Relaxed structures from a DFT study of the bcc W(110) / 3.5 C atoms per nm² / bcc W(110) junction

They can include metastable forms and reference structures, such as a clean host or a free molecule. Learned potentials proposed many of the starting structures, and made any amorphous part.

The stack (C2W80), relaxed in r2SCAN under constraints:
82
Lattice="7.7624 0 0 2.5875 7.3185 0 0 0 34" pbc="T T F"
W 3.881 0 6.5
W 1.294 0.915 6.5
W 6.469 1.83 6.5
W 3.881 2.744 6.5
W 1.294 3.659 6.5
W 6.469 4.574 6.5
W 3.881 5.489 6.5
W 9.056 6.404 6.5
W 0 0 8.741
W 5.175 0.915 8.741
W 2.587 1.83 8.741
W 7.762 2.744 8.741
W 5.175 3.659 8.741
W 2.587 4.574 8.741
W 7.762 5.489 8.741
W 5.175 6.404 8.741
W 3.912 5.479 10.941
W 3.884 0.014 11.015
W 1.29 0.923 10.989
W 6.46 1.841 11.01
W 3.903 2.726 10.975
W 9.035 3.654 10.961
W 6.467 4.589 11.018
W 9.038 6.4 10.972
W 2.655 4.431 13.058
W 2.63 7.157 13.115
W 5.157 1.024 13.326
W 2.54 1.848 13.263
W 7.713 2.778 13.301
W 5.167 3.75 13.293
W 7.766 5.564 13.297
W 5.179 6.467 13.273
C 7.026 1.101 14.445
C 9.616 5.612 14.445
W 3.7 0.248 15.613
W 1.111 1.149 15.588
W 3.709 2.966 15.594
W 8.925 3.938 15.586
W 6.338 4.866 15.621
W 3.719 5.693 15.561
W 6.222 2.285 15.829
W 8.835 6.875 15.773
W 7.603 0.317 17.914
W 4.965 1.236 17.947
W 2.412 2.129 17.868
W 7.605 3.059 17.926
W 4.974 3.99 17.909
W 2.418 4.874 17.874
W 7.586 5.791 17.898
W 4.995 6.701 17.868
W 3.697 0.307 20.139
W 1.124 1.224 20.145
W 6.289 2.145 20.146
W 3.695 3.064 20.139
W 8.886 3.971 20.142
W 6.287 4.885 20.14
W 3.701 5.804 20.138
W 8.879 6.713 20.143
W 7.583 0.314 22.381
W 4.994 1.228 22.378
W 2.408 2.141 22.379
W 7.585 3.059 22.382
W 4.995 3.973 22.38
W 2.408 4.888 22.38
W 7.584 5.802 22.38
W 4.996 6.714 22.381
W 3.702 0.314 24.625
W 1.114 1.229 24.625
W 6.289 2.144 24.625
W 3.701 3.058 24.625
W 8.876 3.973 24.625
W 6.289 4.888 24.625
W 3.702 5.803 24.625
W 8.876 6.718 24.625
W 7.583 0.314 26.866
W 4.995 1.229 26.866
W 2.408 2.144 26.866
W 7.583 3.058 26.866
W 4.995 3.973 26.866
W 2.408 4.888 26.866
W 7.583 5.803 26.866
W 4.995 6.718 26.866

The stack (C2W80), relaxed in r2SCAN under constraints:
82
Lattice="7.7624 0 0 2.5875 7.3185 0 0 0 34" pbc="T T F"
W 3.881 0 6.5
W 1.294 0.915 6.5
W 6.469 1.83 6.5
W 3.881 2.744 6.5
W 1.294 3.659 6.5
W 6.469 4.574 6.5
W 3.881 5.489 6.5
W 9.056 6.404 6.5
W 0 0 8.741
W 5.175 0.915 8.741
W 2.587 1.83 8.741
W 7.762 2.744 8.741
W 5.175 3.659 8.741
W 2.587 4.574 8.741
W 7.762 5.489 8.741
W 5.175 6.404 8.741
W 1.297 0.911 10.954
W 6.452 1.846 10.971
W 3.9 2.756 10.982
W 9.049 3.681 10.972
W 6.472 4.569 11.027
W 3.891 5.485 10.996
W 9.038 6.391 10.979
W 6.472 7.31 10.996
W 7.663 0.115 13.075
W 2.513 1.963 13.077
W 5.142 0.847 13.3
W 7.776 2.731 13.269
W 5.221 3.587 13.295
W 2.664 4.59 13.297
W 7.815 5.423 13.294
W 5.215 6.348 13.315
C 3.278 0.756 14.448
C 3.371 6.312 14.45
W 1.436 0.716 15.582
W 6.599 1.642 15.598
W 3.987 2.477 15.595
W 1.433 3.479 15.597
W 6.639 4.332 15.623
W 9.273 6.216 15.594
W 4.142 5.105 15.818
W 6.75 6.948 15.818
W 5.377 0.674 17.913
W 2.763 1.58 17.897
W 7.943 2.495 17.863
W 5.367 3.384 17.92
W 2.753 4.309 17.911
W 7.961 5.218 17.922
W 5.356 6.155 17.944
W 2.766 7.072 17.897
W 1.474 0.666 20.148
W 6.661 1.576 20.146
W 4.064 2.489 20.146
W 1.475 3.398 20.147
W 6.656 4.315 20.146
W 9.242 6.149 20.147
W 4.06 5.23 20.157
W 6.658 7.067 20.156
W 5.361 0.659 22.388
W 2.772 1.573 22.387
W 7.948 2.489 22.388
W 5.36 3.402 22.387
W 2.773 4.318 22.389
W 7.949 5.234 22.387
W 5.361 6.147 22.388
W 2.774 7.064 22.386
W 1.481 0.658 24.633
W 6.656 1.573 24.633
W 4.068 2.487 24.633
W 1.481 3.402 24.633
W 6.656 4.317 24.633
W 4.068 5.232 24.633
W 9.243 6.147 24.633
W 6.656 7.061 24.633
W 5.362 0.658 26.874
W 2.774 1.573 26.874
W 7.949 2.487 26.874
W 5.362 3.402 26.874
W 2.774 4.317 26.874
W 7.949 5.232 26.874
W 5.362 6.147 26.874
W 2.774 7.061 26.874

The stack (C2W80), relaxed in r2SCAN under constraints:
82
Lattice="7.7624 0 0 2.5875 7.3185 0 0 0 34" pbc="T T F"
W 3.881 0 6.5
W 1.294 0.915 6.5
W 6.469 1.83 6.5
W 3.881 2.744 6.5
W 1.294 3.659 6.5
W 6.469 4.574 6.5
W 3.881 5.489 6.5
W 9.056 6.404 6.5
W 0 0 8.741
W 5.175 0.915 8.741
W 2.587 1.83 8.741
W 7.762 2.744 8.741
W 5.175 3.659 8.741
W 2.587 4.574 8.741
W 7.762 5.489 8.741
W 5.175 6.404 8.741
W 3.887 0.01 11.005
W 1.282 0.922 10.999
W 6.468 1.827 11.011
W 3.903 2.716 10.962
W 9.028 3.65 10.962
W 6.472 4.582 10.995
W 3.898 5.503 10.957
W 9.051 6.411 10.995
W 2.673 4.425 13.016
W 5.21 3.67 13.226
W 5.162 6.438 13.219
W 7.712 0.014 13.289
W 5.139 0.972 13.294
W 2.543 1.822 13.262
W 7.74 2.777 13.279
W 7.767 5.548 13.302
C 9.617 5.58 14.404
W 3.839 5.441 15.29
W 3.775 2.83 15.541
W 8.981 3.825 15.531
W 3.763 0.127 15.569
W 1.169 1.033 15.606
W 6.376 2.028 15.594
W 6.386 4.731 15.569
W 8.898 6.736 15.845
C 3.12 6.594 16.732
W 5.01 3.884 17.835
W 2.438 4.844 17.843
W 4.971 6.629 17.828
W 4.941 1.188 17.905
W 2.408 2.077 17.851
W 7.605 3.033 17.869
W 7.578 5.735 17.913
W 7.477 0.431 18.12
W 3.679 0.274 20.141
W 3.683 3.029 20.123
W 8.869 3.932 20.136
W 6.262 4.846 20.128
W 3.687 5.762 20.138
W 1.124 1.206 20.173
W 6.247 2.14 20.173
W 8.838 6.67 20.179
W 7.563 0.283 22.393
W 4.973 1.198 22.386
W 2.395 2.115 22.393
W 7.565 3.027 22.385
W 4.971 3.946 22.383
W 2.39 4.853 22.386
W 7.557 5.763 22.391
W 4.976 6.682 22.388
W 3.681 0.282 24.633
W 1.093 1.197 24.633
W 6.268 2.112 24.633
W 3.681 3.027 24.633
W 8.856 3.942 24.633
W 6.268 4.856 24.633
W 3.681 5.771 24.633
W 8.856 6.686 24.633
W 7.562 0.282 26.873
W 4.974 1.197 26.873
W 2.387 2.112 26.873
W 7.562 3.027 26.873
W 4.974 3.942 26.873
W 2.387 4.856 26.873
W 7.562 5.771 26.873
W 4.974 6.686 26.873

The stack (C2W79), relaxed in r2SCAN under constraints:
81
Lattice="7.7624 0 0 2.5875 7.3185 0 0 0 34" pbc="T T F"
W 3.881 0 6.5
W 1.294 0.915 6.5
W 6.469 1.83 6.5
W 3.881 2.744 6.5
W 1.294 3.659 6.5
W 6.469 4.574 6.5
W 3.881 5.489 6.5
W 9.056 6.404 6.5
W 0 0 8.741
W 5.175 0.915 8.741
W 2.587 1.83 8.741
W 7.762 2.744 8.741
W 5.175 3.659 8.741
W 2.587 4.574 8.741
W 7.762 5.489 8.741
W 5.175 6.404 8.741
W 3.882 0 10.987
W 1.295 0.916 10.99
W 6.468 1.831 10.984
W 3.884 2.747 10.989
W 1.294 3.659 10.987
W 6.467 4.572 10.989
W 3.882 5.488 10.984
W 9.056 6.403 10.99
W 0.001 0 13.204
W 5.167 0.92 13.224
W 2.594 1.833 13.224
W 7.761 2.755 13.224
W 5.176 3.659 13.233
W 2.591 4.564 13.224
W 7.758 5.486 13.224
W 5.184 6.399 13.224
W 1.281 0.905 15.431
W 6.476 1.822 15.434
W 3.877 5.497 15.434
W 9.071 6.414 15.431
W 3.882 0 15.473
W 1.295 3.659 15.471
W 3.899 2.755 15.551
W 6.454 4.564 15.551
W 0.002 0 17.685
W 5.139 1.033 17.693
W 2.368 1.674 17.688
W 7.667 2.821 17.693
C 4.072 2.877 17.694
C 6.282 4.442 17.694
W 2.686 4.498 17.693
W 7.985 5.645 17.688
W 5.214 6.286 17.693
W 3.906 2.759 19.835
W 6.448 4.56 19.835
W 3.883 0 19.915
W 1.296 3.659 19.917
W 1.284 0.906 19.955
W 6.478 1.82 19.955
W 3.876 5.498 19.955
W 9.07 6.412 19.955
W 0.002 0 22.177
W 5.168 0.92 22.158
W 2.593 1.831 22.157
W 7.763 2.755 22.157
W 5.177 3.659 22.151
W 2.592 4.563 22.157
W 7.762 5.488 22.157
W 5.186 6.398 22.158
W 3.884 0 24.401
W 1.296 0.915 24.401
W 6.471 1.83 24.401
W 3.884 2.745 24.401
W 1.296 3.66 24.401
W 6.471 4.574 24.401
W 3.884 5.489 24.401
W 9.059 6.404 24.401
W 0.002 0 26.642
W 5.177 0.915 26.642
W 2.59 1.83 26.642
W 7.765 2.745 26.642
W 5.177 3.66 26.642
W 2.59 4.574 26.642
W 7.765 5.489 26.642
W 5.177 6.404 26.642

The stack (C2W79), relaxed in r2SCAN under constraints:
81
Lattice="7.7624 0 0 2.5875 7.3185 0 0 0 34" pbc="T T F"
W 3.881 0 6.5
W 1.294 0.915 6.5
W 6.469 1.83 6.5
W 3.881 2.744 6.5
W 1.294 3.659 6.5
W 6.469 4.574 6.5
W 3.881 5.489 6.5
W 9.056 6.404 6.5
W 0 0 8.741
W 5.175 0.915 8.741
W 2.587 1.83 8.741
W 7.762 2.744 8.741
W 5.175 3.659 8.741
W 2.587 4.574 8.741
W 7.762 5.489 8.741
W 5.175 6.404 8.741
W 1.293 0.917 10.981
W 6.467 1.831 10.989
W 3.888 2.746 10.983
W 1.294 3.662 10.989
W 6.466 4.578 10.988
W 3.884 5.489 10.987
W 9.053 6.399 10.984
W 6.469 7.317 10.986
W 5.17 0.908 13.23
W 2.607 1.84 13.208
W 7.751 2.763 13.207
W 5.172 3.662 13.238
W 2.599 4.576 13.23
W 7.762 5.495 13.238
W 5.175 6.405 13.232
W 10.335 7.306 13.208
W 1.206 1.041 15.292
W 6.446 1.816 15.482
W 3.891 2.719 15.487
W 1.319 3.678 15.481
W 6.496 4.541 15.458
W 3.941 5.526 15.549
W 9.08 6.39 15.484
W 6.415 7.277 15.551
C 4.665 7.131 16.758
W 5.263 0.86 17.719
W 2.636 1.654 17.691
W 7.819 2.671 17.718
W 5.242 3.685 17.741
W 2.616 4.479 17.716
W 7.723 5.438 17.741
W 2.743 7.221 17.691
C 5.803 5.524 18.678
W 4.049 5.381 19.888
W 6.525 7.133 19.89
W 1.38 0.803 19.982
W 6.559 1.663 19.959
W 3.986 2.619 19.955
W 1.431 3.526 19.957
W 9.15 6.269 19.958
W 6.671 4.301 20.146
W 5.28 0.763 22.205
W 2.706 1.677 22.196
W 7.888 2.578 22.228
W 5.271 3.502 22.226
W 2.707 4.431 22.205
W 7.892 5.353 22.225
W 5.29 6.254 22.201
W 2.703 7.163 22.197
W 1.411 0.763 24.454
W 6.586 1.678 24.454
W 3.998 2.593 24.454
W 1.411 3.508 24.454
W 6.586 4.422 24.454
W 3.998 5.337 24.454
W 9.173 6.252 24.454
W 6.586 7.167 24.454
W 5.292 0.763 26.695
W 2.704 1.678 26.695
W 7.879 2.593 26.695
W 5.292 3.508 26.695
W 2.704 4.422 26.695
W 7.879 5.337 26.695
W 5.292 6.252 26.695
W 2.704 7.167 26.695

The stack (C2W80), relaxed in r2SCAN under constraints:
82
Lattice="7.7624 0 0 2.5875 7.3185 0 0 0 34" pbc="T T F"
W 3.881 0 6.5
W 1.294 0.915 6.5
W 6.469 1.83 6.5
W 3.881 2.744 6.5
W 1.294 3.659 6.5
W 6.469 4.574 6.5
W 3.881 5.489 6.5
W 9.056 6.404 6.5
W 0 0 8.741
W 5.175 0.915 8.741
W 2.587 1.83 8.741
W 7.762 2.744 8.741
W 5.175 3.659 8.741
W 2.587 4.574 8.741
W 7.762 5.489 8.741
W 5.175 6.404 8.741
W 1.294 3.659 10.932
W 3.882 0 11.036
W 1.287 0.911 11.01
W 6.448 1.811 10.983
W 3.9 2.709 10.969
W 6.451 4.61 10.969
W 3.902 5.507 10.983
W 9.063 6.408 11.01
W 7.656 2.92 13.035
W 2.696 4.399 13.035
W 5.161 0.943 13.296
W 2.54 1.768 13.323
W 5.176 3.659 13.277
W 7.811 5.55 13.324
W 5.191 6.375 13.296
W 0.001 0 13.376
C 0.648 1.829 14.454
C 1.942 5.489 14.454
W 1.295 3.659 15.528
W 3.882 0 15.629
W 6.519 1.89 15.581
W 3.895 2.717 15.606
W 6.457 4.601 15.606
W 3.833 5.429 15.581
W 1.403 0.739 15.874
W 8.95 6.58 15.874
W 5.156 0.951 17.935
W 2.61 1.85 17.923
W 7.769 2.747 17.894
W 5.177 3.659 17.863
W 2.584 4.571 17.894
W 7.743 5.468 17.923
W 5.197 6.367 17.935
W 0.002 0 17.979
W 3.883 0 20.159
W 1.305 0.917 20.171
W 6.468 1.837 20.157
W 3.884 2.756 20.157
W 1.296 3.659 20.157
W 6.47 4.563 20.157
W 3.886 5.481 20.156
W 9.049 6.402 20.171
W 0.002 0 22.401
W 5.177 0.917 22.397
W 2.591 1.831 22.401
W 7.766 2.745 22.397
W 5.177 3.66 22.4
W 2.587 4.574 22.397
W 7.763 5.488 22.401
W 5.177 6.402 22.397
W 3.883 0.001 24.644
W 1.296 0.916 24.644
W 6.471 1.83 24.644
W 3.883 2.745 24.644
W 1.296 3.66 24.644
W 6.471 4.575 24.644
W 3.883 5.49 24.644
W 9.058 6.404 24.644
W 0.002 0.001 26.885
W 5.177 0.916 26.885
W 2.589 1.83 26.885
W 7.764 2.745 26.885
W 5.177 3.66 26.885
W 2.589 4.575 26.885
W 7.764 5.49 26.885
W 5.177 6.404 26.885

The stack (C2W79), relaxed in r2SCAN under constraints:
81
Lattice="7.7624 0 0 2.5875 7.3185 0 0 0 34" pbc="T T F"
W 3.881 0 6.5
W 1.294 0.915 6.5
W 6.469 1.83 6.5
W 3.881 2.744 6.5
W 1.294 3.659 6.5
W 6.469 4.574 6.5
W 3.881 5.489 6.5
W 9.056 6.404 6.5
W 0 0 8.741
W 5.175 0.915 8.741
W 2.587 1.83 8.741
W 7.762 2.744 8.741
W 5.175 3.659 8.741
W 2.587 4.574 8.741
W 7.762 5.489 8.741
W 5.175 6.404 8.741
W 3.884 0.003 10.989
W 1.298 0.924 10.983
W 6.463 1.831 10.992
W 3.879 2.738 10.986
W 9.047 3.663 10.987
W 6.472 4.575 10.99
W 3.888 5.485 10.973
W 9.049 6.41 10.981
W 2.64 7.278 13.147
W 2.595 1.834 13.22
W 5.127 3.685 13.21
W 2.571 4.578 13.206
W 7.759 5.505 13.24
W 5.186 6.414 13.23
W 5.214 0.952 13.298
W 7.724 2.731 13.264
C 6.867 1.238 14.723
W 6.453 4.485 15.447
W 3.833 0.007 15.485
W 1.213 0.928 15.461
C 7.291 2.44 15.464
W 3.848 2.739 15.463
W 1.373 3.711 15.452
W 3.869 5.493 15.459
W 9.047 6.495 15.462
W 7.7 2.71 17.619
W 5.124 0.897 17.709
W 2.539 1.822 17.691
W 5.107 3.633 17.695
W 2.542 4.571 17.701
W 7.718 5.473 17.676
W 5.133 6.39 17.679
W 10.296 7.292 17.734
W 1.248 0.909 19.927
W 6.419 1.817 19.924
W 3.829 2.74 19.938
W 9.002 3.643 19.929
W 6.427 4.559 19.92
W 3.838 5.477 19.934
W 9.009 6.384 19.943
W 6.427 7.31 19.92
W 5.127 0.903 22.165
W 2.54 1.815 22.165
W 7.712 2.73 22.164
W 5.129 3.646 22.168
W 2.538 4.56 22.168
W 7.712 5.476 22.164
W 5.127 6.39 22.166
W 10.302 7.305 22.17
W 1.247 0.903 24.412
W 6.422 1.818 24.412
W 3.835 2.733 24.412
W 9.01 3.647 24.412
W 6.422 4.562 24.412
W 3.835 5.477 24.412
W 9.01 6.392 24.412
W 6.422 7.307 24.412
W 5.129 0.903 26.653
W 2.541 1.818 26.653
W 7.716 2.733 26.653
W 5.129 3.647 26.653
W 2.541 4.562 26.653
W 7.716 5.477 26.653
W 5.129 6.392 26.653
W 10.303 7.307 26.653

The stack (C2W80), relaxed in r2SCAN under constraints:
82
Lattice="7.7624 0 0 2.5875 7.3185 0 0 0 34" pbc="T T F"
W 3.881 0 6.5
W 1.294 0.915 6.5
W 6.469 1.83 6.5
W 3.881 2.744 6.5
W 1.294 3.659 6.5
W 6.469 4.574 6.5
W 3.881 5.489 6.5
W 9.056 6.404 6.5
W 0 0 8.741
W 5.175 0.915 8.741
W 2.587 1.83 8.741
W 7.762 2.744 8.741
W 5.175 3.659 8.741
W 2.587 4.574 8.741
W 7.762 5.489 8.741
W 5.175 6.404 8.741
W 1.276 0.901 10.962
W 6.465 1.822 10.995
W 3.899 2.754 10.964
W 9.037 3.685 10.96
W 6.473 4.575 11.009
W 3.893 5.489 10.994
W 9.055 6.4 11.009
W 6.473 7.315 10.992
W 2.484 1.972 13.036
W 7.735 2.712 13.247
W 2.628 4.587 13.241
W 2.607 7.299 13.25
W 5.178 0.863 13.291
W 5.192 3.629 13.255
W 7.795 5.445 13.271
W 5.224 6.409 13.284
C 3.287 0.831 14.409
W 1.399 0.828 15.52
W 3.952 2.577 15.478
W 1.341 3.56 15.491
W 6.533 4.431 15.547
W 3.987 5.403 15.516
W 9.179 6.301 15.545
W 6.543 1.714 15.572
W 6.679 7.036 15.803
W 2.795 4.291 17.569
W 2.649 1.685 17.831
W 7.856 2.643 17.806
W 5.296 3.555 17.826
W 5.263 0.845 17.884
W 7.902 5.374 17.898
W 5.232 6.283 17.855
W 2.642 7.194 17.856
C 2.009 5.415 18.966
W 1.314 0.894 20.121
W 6.518 1.85 20.127
W 3.919 2.704 20.104
W 1.348 3.647 20.086
W 6.497 4.553 20.123
W 3.871 5.447 20.09
W 6.452 7.291 20.133
W 8.961 6.552 20.34
W 0.026 0.015 22.411
W 5.166 0.946 22.415
W 2.599 1.832 22.365
W 7.78 2.749 22.378
W 5.179 3.659 22.367
W 2.598 4.573 22.383
W 7.753 5.479 22.412
W 5.178 6.399 22.381
W 3.889 0.004 24.634
W 1.301 0.919 24.634
W 6.476 1.834 24.634
W 3.889 2.748 24.634
W 1.301 3.663 24.634
W 6.476 4.578 24.634
W 3.889 5.493 24.634
W 9.064 6.408 24.634
W 0.007 0.004 26.875
W 5.182 0.919 26.875
W 2.595 1.834 26.875
W 7.77 2.748 26.875
W 5.182 3.663 26.875
W 2.595 4.578 26.875
W 7.77 5.493 26.875
W 5.182 6.408 26.875

The stack (C2W79), relaxed in r2SCAN under constraints:
81
Lattice="7.7624 0 0 2.5875 7.3185 0 0 0 34" pbc="T T F"
W 3.881 0 6.5
W 1.294 0.915 6.5
W 6.469 1.83 6.5
W 3.881 2.744 6.5
W 1.294 3.659 6.5
W 6.469 4.574 6.5
W 3.881 5.489 6.5
W 9.056 6.404 6.5
W 0 0 8.741
W 5.175 0.915 8.741
W 2.587 1.83 8.741
W 7.762 2.744 8.741
W 5.175 3.659 8.741
W 2.587 4.574 8.741
W 7.762 5.489 8.741
W 5.175 6.404 8.741
W 3.871 0.004 10.983
W 1.298 0.932 10.993
W 6.472 1.838 10.976
W 3.876 2.746 10.994
W 9.049 3.645 11.014
W 6.475 4.572 10.994
W 3.877 5.49 10.961
W 9.05 6.389 10.967
W 2.616 7.264 13.119
W 5.209 0.878 13.159
W 5.153 3.736 13.176
W 2.573 4.599 13.227
W 7.757 5.482 13.246
W 5.171 6.42 13.218
W 7.693 2.708 13.347
W 2.647 1.87 13.361
C 6.836 1.192 14.642
W 1.077 0.866 15.48
C 2.908 2.03 15.489
W 5.125 2.28 15.459
W 1.391 3.675 15.501
W 6.491 4.628 15.495
W 3.855 5.466 15.483
W 9.005 6.569 15.483
W 6.351 7.289 15.494
W 2.637 1.888 17.604
W 7.762 2.772 17.686
W 2.595 4.642 17.729
W 7.768 5.523 17.722
W 5.162 6.44 17.737
W 7.764 0.041 17.78
W 5.196 0.924 17.806
W 5.198 3.718 17.77
W 9.063 3.682 19.945
W 3.886 0.047 19.968
W 1.313 0.962 19.972
W 6.486 1.875 19.982
W 3.888 2.794 19.969
W 6.473 4.618 19.972
W 3.884 5.537 19.988
W 9.066 6.429 19.992
W 7.772 0.045 22.212
W 5.186 0.96 22.212
W 2.599 1.874 22.204
W 7.773 2.79 22.206
W 5.184 3.701 22.212
W 2.597 4.613 22.214
W 7.773 5.53 22.204
W 5.185 6.445 22.212
W 3.89 0.042 24.455
W 1.303 0.957 24.455
W 6.478 1.872 24.455
W 3.89 2.787 24.455
W 9.065 3.701 24.455
W 6.478 4.616 24.455
W 3.89 5.531 24.455
W 9.065 6.446 24.455
W 7.772 0.042 26.696
W 5.184 0.957 26.696
W 2.597 1.872 26.696
W 7.772 2.787 26.696
W 5.184 3.701 26.696
W 2.597 4.616 26.696
W 7.772 5.531 26.696
W 5.184 6.446 26.696

The stack (C2W79), relaxed in r2SCAN under constraints:
81
Lattice="7.7624 0 0 2.5875 7.3185 0 0 0 34" pbc="T T F"
W 3.881 0 6.5
W 1.294 0.915 6.5
W 6.469 1.83 6.5
W 3.881 2.744 6.5
W 1.294 3.659 6.5
W 6.469 4.574 6.5
W 3.881 5.489 6.5
W 9.056 6.404 6.5
W 0 0 8.741
W 5.175 0.915 8.741
W 2.587 1.83 8.741
W 7.762 2.744 8.741
W 5.175 3.659 8.741
W 2.587 4.574 8.741
W 7.762 5.489 8.741
W 5.175 6.404 8.741
W 3.88 0 10.983
W 1.294 0.917 10.986
W 6.473 1.832 10.986
W 3.878 2.748 10.989
W 9.054 3.661 10.99
W 6.467 4.566 10.986
W 3.877 5.481 10.982
W 9.056 6.402 10.985
W 5.182 0.935 13.198
W 2.577 1.852 13.216
W 5.184 3.66 13.246
W 7.754 5.472 13.218
W 5.163 6.388 13.201
W 2.598 7.313 13.222
W 7.775 2.745 13.25
W 2.594 4.569 13.251
W 3.772 0.103 15.316
W 8.951 6.464 15.387
W 1.278 0.874 15.496
W 6.498 1.811 15.488
W 3.93 2.729 15.527
W 6.528 4.554 15.539
W 1.386 3.626 15.556
W 3.874 5.445 15.552
C 7.224 6.26 16.71
C 2.235 5.214 16.789
W 5.242 0.758 17.748
W 2.659 1.74 17.761
W 7.819 2.53 17.778
W 5.266 3.545 17.781
W 5.329 6.291 17.776
W 2.703 7.091 17.771
W 8.322 5.121 17.888
W 1.41 0.751 20.014
W 6.567 1.663 20.021
W 3.974 2.602 19.991
W 6.566 4.414 20.028
W 3.993 5.327 20.014
W 6.59 7.155 20.029
W 1.389 3.474 20.064
W 9.196 6.261 20.093
W 5.282 0.763 22.268
W 2.703 1.661 22.262
W 7.876 2.584 22.261
W 5.287 3.495 22.261
W 2.704 4.411 22.264
W 7.867 5.329 22.279
W 5.278 6.241 22.253
W 2.703 7.168 22.276
W 1.403 0.753 24.509
W 6.578 1.668 24.509
W 3.991 2.583 24.509
W 1.403 3.497 24.509
W 6.578 4.412 24.509
W 3.991 5.327 24.509
W 9.166 6.242 24.509
W 6.578 7.157 24.509
W 5.285 0.753 26.75
W 2.697 1.668 26.75
W 7.872 2.583 26.75
W 5.285 3.497 26.75
W 2.697 4.412 26.75
W 7.872 5.327 26.75
W 5.285 6.242 26.75
W 2.697 7.157 26.75

The stack (C2W79), relaxed in r2SCAN under constraints:
81
Lattice="7.7624 0 0 2.5875 7.3185 0 0 0 34" pbc="T T F"
W 3.881 0 6.5
W 1.294 0.915 6.5
W 6.469 1.83 6.5
W 3.881 2.744 6.5
W 1.294 3.659 6.5
W 6.469 4.574 6.5
W 3.881 5.489 6.5
W 9.056 6.404 6.5
W 0 0 8.741
W 5.175 0.915 8.741
W 2.587 1.83 8.741
W 7.762 2.744 8.741
W 5.175 3.659 8.741
W 2.587 4.574 8.741
W 7.762 5.489 8.741
W 5.175 6.404 8.741
W 1.277 0.912 10.966
W 6.465 1.823 10.994
W 3.9 2.759 10.951
W 9.041 3.679 10.971
W 6.483 4.57 11.018
W 3.9 5.5 10.985
W 9.057 6.398 10.996
W 6.479 7.318 10.999
W 2.486 1.976 13.041
W 5.163 0.865 13.236
W 5.17 3.624 13.226
W 2.646 4.605 13.206
W 2.586 7.291 13.232
W 7.801 5.434 13.284
W 5.224 6.4 13.296
W 7.704 2.682 13.355
C 3.302 0.853 14.421
W 1.315 0.908 15.473
C 7.642 2.469 15.502
W 3.972 2.61 15.504
W 1.604 3.726 15.502
W 6.565 4.287 15.53
W 4.008 5.411 15.523
W 9.207 6.347 15.529
W 6.68 6.996 15.748
W 7.848 2.576 17.644
W 5.304 0.775 17.81
W 2.698 1.686 17.767
W 5.261 3.493 17.785
W 2.712 4.438 17.796
W 7.894 5.308 17.788
W 5.268 6.242 17.8
W 2.687 7.17 17.783
W 1.401 0.776 20.004
W 6.581 1.68 20.015
W 3.986 2.598 20.025
W 1.4 3.5 20.009
W 6.587 4.413 20.006
W 3.988 5.337 20.031
W 9.171 6.247 20.027
W 6.587 7.167 20.015
W 5.286 0.763 22.252
W 2.697 1.674 22.251
W 7.87 2.589 22.251
W 5.284 3.506 22.257
W 2.695 4.419 22.256
W 7.871 5.335 22.25
W 5.284 6.25 22.253
W 2.697 7.166 22.258
W 1.404 0.763 24.499
W 6.579 1.678 24.499
W 3.992 2.593 24.499
W 1.404 3.507 24.499
W 6.579 4.422 24.499
W 3.992 5.337 24.499
W 9.167 6.252 24.499
W 6.579 7.167 24.499
W 5.286 0.763 26.74
W 2.698 1.678 26.74
W 7.873 2.593 26.74
W 5.286 3.507 26.74
W 2.698 4.422 26.74
W 7.873 5.337 26.74
W 5.286 6.252 26.74
W 2.698 7.167 26.74

The stack (C2W79), relaxed in r2SCAN under constraints:
81
Lattice="7.7624 0 0 2.5875 7.3185 0 0 0 34" pbc="T T F"
W 3.881 0 6.5
W 1.294 0.915 6.5
W 6.469 1.83 6.5
W 3.881 2.744 6.5
W 1.294 3.659 6.5
W 6.469 4.574 6.5
W 3.881 5.489 6.5
W 9.056 6.404 6.5
W 0 0 8.741
W 5.175 0.915 8.741
W 2.587 1.83 8.741
W 7.762 2.744 8.741
W 5.175 3.659 8.741
W 2.587 4.574 8.741
W 7.762 5.489 8.741
W 5.175 6.404 8.741
W 3.879 0 10.984
W 1.305 0.928 10.997
W 6.473 1.833 10.98
W 3.875 2.744 10.989
W 9.048 3.659 10.997
W 6.473 4.579 10.99
W 3.881 5.491 10.97
W 9.059 6.4 10.976
W 5.175 0.908 13.205
W 5.141 3.712 13.168
W 2.58 4.57 13.239
W 7.761 5.495 13.23
W 5.163 6.419 13.242
W 2.617 7.278 13.151
W 2.622 1.843 13.282
W 7.734 2.734 13.27
C 6.879 1.21 14.725
W 1.199 0.918 15.511
W 5.139 2.277 15.511
C 7.341 2.453 15.497
W 1.378 3.735 15.471
W 6.494 4.591 15.476
W 3.872 5.411 15.485
W 9.026 6.526 15.492
W 6.377 7.275 15.504
W 7.674 2.698 17.64
W 2.563 1.83 17.677
W 2.548 4.551 17.715
W 7.731 5.473 17.732
W 5.124 6.396 17.726
W 5.115 0.88 17.79
W 5.117 3.69 17.813
W 10.308 7.278 17.78
W 1.254 0.919 19.961
W 6.431 1.816 19.98
W 3.827 2.736 19.986
W 9.006 3.643 19.966
W 6.43 4.561 19.973
W 3.833 5.489 19.991
W 9.015 6.379 19.991
W 6.426 7.306 19.978
W 5.13 0.904 22.218
W 2.541 1.816 22.211
W 7.717 2.734 22.211
W 5.13 3.646 22.215
W 2.543 4.561 22.216
W 7.717 5.478 22.217
W 5.127 6.392 22.211
W 10.304 7.31 22.216
W 1.25 0.905 24.46
W 6.425 1.82 24.46
W 3.837 2.735 24.46
W 9.012 3.649 24.46
W 6.425 4.564 24.46
W 3.837 5.479 24.46
W 9.012 6.394 24.46
W 6.425 7.309 24.46
W 5.131 0.905 26.701
W 2.544 1.82 26.701
W 7.718 2.735 26.701
W 5.131 3.649 26.701
W 2.544 4.564 26.701
W 7.718 5.479 26.701
W 5.131 6.394 26.701
W 10.306 7.309 26.701
